Relaxed structures from a DFT study of the aqueous oxidation of the Ge-Ge bond of Ge(SiH3)2(OH)-GeH3 (a cluster model of SiGe) by peracetic acid; 3 further explicit waters, one-step oxidation

They can include metastable forms and fragments. Learned potentials proposed many of the starting structures.

The reactants' complex (2 C, 2 Ge, 20 H, 7 O and 2 Si atoms, singlet), relaxed in B3LYP-D4 in a continuum of water:
33
pbc="F F F"
O 0.697 0.165 0.323
Ge -0.516 -0.276 1.668
Si -0.013 1.389 3.315
Si -2.702 -0.103 0.683
Ge 0.087 -2.553 2.332
O 0.497 2.472 -0.804
O -0.853 2.399 -1.27
C -0.98 1.802 -2.479
C -2.406 1.852 -2.939
O -0.052 1.306 -3.083
O 0.603 -1.32 -1.914
O 3.248 -1.998 -1.575
O 3.227 -0.736 0.881
H 0.604 -0.431 -0.472
H -0.878 1.188 4.505
H -0.257 2.744 2.757
H 1.412 1.277 3.719
H -3.661 -0.915 1.475
H -2.646 -0.626 -0.705
H -3.169 1.306 0.658
H -0.016 -3.495 1.116
H 1.536 -2.573 2.859
H -0.859 -3.054 3.44
H 0.6 1.58 -0.314
H -2.451 2.493 -3.833
H -2.714 0.837 -3.229
H -3.076 2.248 -2.166
H 0.515 -0.569 -2.527
H 1.56 -1.566 -1.926
H 3.886 -1.544 -2.146
H 3.338 -1.562 -0.691
H 2.325 -0.35 0.754
H 3.112 -1.389 1.588

The products' complex (2 C, 2 Ge, 20 H, 7 O and 2 Si atoms, singlet), relaxed in B3LYP-D4 in a continuum of water:
33
pbc="F F F"
O -0.777 -0.696 -2.655
Ge -0.88 -0.7 -0.842
Si -1.572 -2.923 -0.261
Si -2.033 1.233 -0.001
Ge 2.27 -1.342 -1.237
O 0.896 -0.52 -0.333
O 1.096 -0.751 2.269
C -0.106 -0.88 2.807
C -0.092 -0.994 4.303
O -1.129 -0.904 2.126
O -0.177 1.754 -3.728
O 0.551 3.547 -1.807
O 1.721 2.059 0.151
H -0.556 0.196 -3.023
H -1.735 -3.74 -1.492
H -2.869 -2.874 0.457
H -0.539 -3.547 0.601
H -2.348 2.152 -1.125
H -3.303 0.785 0.621
H -1.202 1.944 0.997
H 1.759 -2.728 -1.658
H 2.616 -0.451 -2.437
H 3.398 -1.409 -0.2
H 1.026 -0.676 1.262
H -1.112 -1.103 4.691
H 0.382 -0.098 4.732
H 0.518 -1.862 4.597
H 0.094 2.408 -3.034
H 0.59 1.682 -4.316
H 0.949 3.04 -1.052
H -0.232 3.982 -1.436
H 1.39 2.28 1.034
H 1.408 1.137 -0.011

A reactant or product on its own (2 Ge, 10 H, 2 O and 2 Si atoms, singlet), relaxed in B3LYP-D4 in a continuum of water:
16
pbc="F F F"
O 1.293 -1.241 1.131
Ge 0.437 0.153 0.308
Si 1.194 -0.041 -1.969
Si 0.715 2.178 1.574
O -1.336 -0.19 0.439
Ge -2.281 -1.548 -0.308
H 1.186 -1.226 2.096
H 0.252 0.68 -2.861
H 2.543 0.569 -2.074
H 1.264 -1.472 -2.356
H 2.145 2.571 1.58
H 0.252 1.943 2.965
H -0.097 3.252 0.949
H -2.076 -2.806 0.554
H -1.753 -1.755 -1.74
H -3.739 -1.066 -0.288
